Relaxed surfaces of SnZrO3 (Pbam)

Miller indices refer to the conventional cell with roughly a = 5.8 Å, b = 11.5 Å, c = 8.0 Å. A slab's termination, or an adsorbate's site, needn't be the most stable one. Unless it was free, the lattice is the bulk crystal's, which may come from another functional.

A (001) slab (48 O, 16 Sn and 16 Zr atoms), relaxed in r2SCAN with the first 32 atoms held:
80
Lattice="5.9297 0 0 0 11.9802 0 0 0 29.5777" pbc="T T F"
O 5.713 2.828 13.257
O 2.748 3.162 13.257
O 3.181 8.818 13.257
O 0.216 9.152 13.257
Zr 1.64 1.482 13.542
Zr 4.604 4.509 13.542
Zr 1.325 7.472 13.542
Zr 4.29 10.499 13.542
O 2.965 0 13.677
O 0 5.99 13.677
O 0 0 14.022
O 2.965 5.99 14.022
Sn 4.993 1.39 15.556
O 1.248 1.814 15.556
O 4.213 4.176 15.556
Sn 2.028 4.6 15.556
Sn 3.902 7.38 15.556
O 1.717 7.804 15.556
O 4.682 10.166 15.556
Sn 0.937 10.59 15.556
O 0 0 17.09
O 2.965 5.99 17.09
O 2.965 0 17.435
O 0 5.99 17.435
Zr 1.64 1.482 17.57
Zr 4.604 4.509 17.57
Zr 1.325 7.472 17.57
Zr 4.29 10.499 17.57
O 5.713 2.828 17.855
O 2.748 3.162 17.855
O 3.181 8.818 17.855
O 0.216 9.152 17.855
Sn 4.966 1.852 7.563
O 1.155 2.123 7.575
O 4.12 3.867 7.575
Sn 2.001 4.138 7.563
Sn 3.928 7.842 7.563
O 1.81 8.113 7.575
O 4.775 9.857 7.575
Sn 0.963 10.128 7.563
O 0 0 9.147
O 2.965 5.99 9.147
O 2.965 0 9.258
O 0 5.99 9.258
Zr 1.542 1.37 9.46
Zr 4.506 4.62 9.46
Zr 1.423 7.36 9.46
Zr 4.388 10.61 9.46
O 5.47 2.729 9.671
O 2.505 3.261 9.671
O 3.425 8.719 9.671
O 0.46 9.251 9.671
O 1.086 1.332 11.511
Sn 4.876 1.717 11.521
Sn 1.912 4.273 11.521
O 4.051 4.658 11.511
O 1.879 7.322 11.511
Sn 4.018 7.707 11.521
Sn 1.053 10.263 11.521
O 4.844 10.648 11.511
O 1.134 1.25 19.605
O 4.099 4.74 19.605
O 1.831 7.24 19.605
O 4.795 10.73 19.605
Sn 4.843 1.803 19.709
Sn 1.878 4.187 19.709
Sn 4.051 7.793 19.709
Sn 1.086 10.178 19.709
O 5.694 2.924 21.357
O 2.729 3.066 21.357
O 3.201 8.914 21.357
O 0.236 9.056 21.357
Zr 1.503 1.331 21.54
Zr 4.468 4.66 21.54
Zr 1.462 7.321 21.54
Zr 4.426 10.65 21.54
O 2.965 0 21.868
O 0 5.99 21.868
O 0 0 21.957
O 2.965 5.99 21.957

A (001) slab (72 O, 24 Sn and 24 Zr atoms), relaxed in r2SCAN with the first 52 atoms held:
120
Lattice="5.9297 0 0 0 11.9802 0 0 0 37.4386" pbc="T T F"
O 5.713 2.828 13.827
O 2.748 3.162 13.827
O 3.181 8.818 13.827
O 0.216 9.152 13.827
O 1.11 1.234 15.556
Sn 4.919 1.696 15.556
Sn 1.954 4.294 15.556
O 4.075 4.756 15.556
O 1.855 7.224 15.556
Sn 3.975 7.686 15.556
Sn 1.011 10.285 15.556
O 4.82 10.746 15.556
O 5.713 2.828 17.285
O 2.748 3.162 17.285
O 3.181 8.818 17.285
O 0.216 9.152 17.285
Zr 1.64 1.482 17.57
Zr 4.604 4.509 17.57
Zr 1.325 7.472 17.57
Zr 4.29 10.499 17.57
O 2.965 0 17.705
O 0 5.99 17.705
O 0 0 18.05
O 2.965 5.99 18.05
Sn 4.993 1.39 19.584
O 1.248 1.814 19.584
O 4.213 4.176 19.584
Sn 2.028 4.6 19.584
Sn 3.902 7.38 19.584
O 1.717 7.804 19.584
O 4.682 10.166 19.584
Sn 0.937 10.59 19.584
O 0 0 21.118
O 2.965 5.99 21.118
O 2.965 0 21.463
O 0 5.99 21.463
Zr 1.64 1.482 21.598
Zr 4.604 4.509 21.598
Zr 1.325 7.472 21.598
Zr 4.29 10.499 21.598
O 5.713 2.828 21.883
O 2.748 3.162 21.883
O 3.181 8.818 21.883
O 0.216 9.152 21.883
O 1.11 1.234 23.612
Sn 4.919 1.696 23.612
Sn 1.954 4.294 23.612
O 4.075 4.756 23.612
O 1.855 7.224 23.612
Sn 3.975 7.686 23.612
Sn 1.011 10.285 23.612
O 4.82 10.746 23.612
Sn 4.936 1.347 7.429
Sn 1.971 4.643 7.429
Sn 3.959 7.338 7.429
Sn 0.994 10.633 7.429
O 1.027 0.846 7.61
O 3.992 5.144 7.61
O 1.938 6.836 7.61
O 4.903 11.134 7.61
O 5.596 2.686 9.132
O 2.631 3.305 9.132
O 3.299 8.676 9.132
O 0.334 9.295 9.132
O 2.965 0 9.496
Zr 1.611 1.531 9.47
Zr 4.576 4.46 9.47
O 0 5.99 9.496
Zr 1.354 7.521 9.47
Zr 4.319 10.45 9.47
O 0 0 10.084
O 2.965 5.99 10.084
Sn 4.978 1.369 11.526
O 1.244 1.831 11.506
O 4.209 4.159 11.506
Sn 2.013 4.621 11.526
Sn 3.917 7.359 11.526
O 1.721 7.822 11.506
O 4.686 10.149 11.506
Sn 0.952 10.611 11.526
O 0 0 13.06
O 2.965 5.99 13.06
O 2.965 0 13.389
O 0 5.99 13.389
Zr 1.638 1.487 13.53
Zr 4.603 4.503 13.53
Zr 1.327 7.477 13.53
Zr 4.292 10.493 13.53
O 5.739 2.833 25.335
O 2.774 3.157 25.335
O 3.155 8.823 25.335
O 0.191 9.147 25.335
Zr 1.646 1.492 25.627
Zr 4.611 4.498 25.627
Zr 1.319 7.482 25.627
Zr 4.283 10.488 25.627
O 2.965 0 25.744
O 0 5.99 25.744
O 0 0 26.213
O 2.965 5.99 26.213
O 1.402 1.754 27.684
O 4.367 4.236 27.684
O 1.563 7.744 27.684
O 4.528 10.226 27.684
Sn 5.009 1.31 27.815
Sn 2.044 4.68 27.815
Sn 3.886 7.3 27.815
Sn 0.921 10.671 27.815
O 0 0 29.226
O 2.965 5.99 29.226
Zr 1.779 1.658 29.628
Zr 4.744 4.332 29.628
Zr 1.186 7.649 29.628
Zr 4.151 10.322 29.628
O 2.965 0 29.909
O 0 5.99 29.909
O 0.077 2.839 29.955
O 3.042 3.152 29.955
O 2.888 8.829 29.955
O 5.853 9.142 29.955
